Relaxed structures: Cr(110) on Ti2N(110) (anti-rutile structure)

The metal film is strained to fit the substrate, and the learned potential PET-MAD placed it. DFT then relaxed the substrate's upper half and the film's two nearest planes, with the rest of the film rigid.

The strained film alone (56 Cr atoms), relaxed in r2SCAN+rVV10:
56
Lattice="-6.9649 6.0371 0 -6.9649 -6.0371 0 0 0 28.2058" pbc="T T F"
Cr -9.493 -3.367 17.328
Cr -7.006 -2.935 17.328
Cr -4.518 -2.504 17.328
Cr -10.986 -1.21 17.328
Cr -8.498 -0.779 17.328
Cr -6.011 -0.348 17.328
Cr -3.523 0.083 17.328
Cr -1.036 0.515 17.328
Cr -12.478 0.946 17.328
Cr -9.991 1.377 17.328
Cr -7.504 1.808 17.329
Cr -5.016 2.239 17.328
Cr -8.996 3.964 17.328
Cr -6.508 4.396 17.328
Cr -7.504 -4.229 19.416
Cr -5.016 -3.798 19.416
Cr -8.996 -2.073 19.416
Cr -6.509 -1.642 19.416
Cr -4.021 -1.21 19.416
Cr -1.534 -0.779 19.416
Cr -12.976 -0.348 19.416
Cr -10.489 0.083 19.416
Cr -8.001 0.515 19.416
Cr -5.514 0.946 19.416
Cr -3.026 1.377 19.416
Cr -9.494 2.671 19.416
Cr -7.006 3.102 19.416
Cr -4.519 3.533 19.416
Cr -9.494 -3.366 21.505
Cr -7.006 -2.935 21.505
Cr -4.519 -2.504 21.505
Cr -10.986 -1.21 21.505
Cr -8.499 -0.779 21.505
Cr -6.011 -0.348 21.505
Cr -3.524 0.083 21.505
Cr -1.036 0.515 21.505
Cr -12.479 0.946 21.505
Cr -9.991 1.377 21.505
Cr -7.504 1.808 21.505
Cr -5.016 2.239 21.505
Cr -8.996 3.964 21.505
Cr -6.509 4.396 21.505
Cr -7.504 -4.229 23.587
Cr -5.016 -3.798 23.587
Cr -8.996 -2.073 23.587
Cr -6.509 -1.642 23.587
Cr -4.021 -1.21 23.587
Cr -1.534 -0.779 23.587
Cr -12.976 -0.348 23.587
Cr -10.489 0.083 23.587
Cr -8.001 0.515 23.587
Cr -5.514 0.946 23.587
Cr -3.026 1.377 23.587
Cr -9.494 2.671 23.587
Cr -7.006 3.102 23.587
Cr -4.519 3.533 23.587

The substrate's slab alone (24 N and 48 Ti atoms), relaxed in r2SCAN+rVV10:
72
Lattice="-6.9649 6.0371 0 -6.9649 -6.0371 0 0 0 28.2058" pbc="T T F"
Ti -10.447 -0.003 5.5
Ti -3.482 -0.002 5.5
Ti -10.447 3.016 5.5
Ti -3.482 3.016 5.5
N -6.966 -3.021 6.722
N -6.966 -0.002 6.722
N -6.966 3.017 6.722
N -6.966 6.035 6.722
Ti -8.343 -4.529 6.791
Ti -5.59 -4.53 6.793
N -10.449 -1.511 6.791
Ti -8.343 -1.511 6.791
Ti -5.59 -1.511 6.793
N -3.484 -1.511 6.791
N -10.449 1.507 6.791
Ti -8.343 1.508 6.791
Ti -5.59 1.507 6.793
N -3.484 1.507 6.791
Ti -8.343 4.526 6.791
Ti -5.59 4.526 6.793
Ti -10.447 -0.001 8.202
Ti -3.483 -0.001 8.202
Ti -10.447 3.017 8.202
Ti -3.483 3.017 8.202
Ti -6.966 -3.019 8.864
Ti -6.966 0 8.864
Ti -0.001 0 8.864
Ti -6.966 3.018 8.864
N -6.965 -4.528 10.272
N -3.482 -3.019 10.272
Ti -11.863 -1.509 10.272
Ti -9.032 -1.509 10.272
N -6.965 -1.509 10.272
Ti -4.898 -1.509 10.272
Ti -2.067 -1.509 10.272
N -10.447 0 10.272
N -3.482 0 10.272
Ti -11.863 1.509 10.272
Ti -9.032 1.509 10.272
N -6.965 1.509 10.272
Ti -4.898 1.509 10.272
Ti -2.067 1.509 10.272
N -3.482 3.019 10.272
N -6.965 4.528 10.272
Ti -6.965 -3.018 11.68
Ti -6.965 0 11.682
Ti 0 0 11.683
Ti -6.965 3.019 11.682
Ti -3.481 -3.018 12.339
Ti -10.447 0.001 12.337
Ti -3.482 0 12.34
Ti -3.482 3.018 12.338
Ti -8.341 -4.526 13.74
Ti -5.586 -4.527 13.746
Ti -8.344 -1.511 13.746
Ti -5.588 -1.507 13.741
Ti -8.341 1.51 13.743
Ti -5.588 4.529 13.736
N -6.964 -3.017 13.817
N -10.449 -1.509 13.754
N -3.483 -1.509 13.758
N -6.967 0 13.821
N 0 0.001 13.825
N -10.445 1.509 13.756
Ti -5.587 1.509 13.754
N -3.481 1.511 13.759
N -6.964 3.019 13.819
Ti -8.342 4.528 13.758
Ti -10.451 -0.001 15.058
Ti -3.482 0 15.062
Ti -10.446 3.018 15.062
Ti -3.485 3.022 15.061
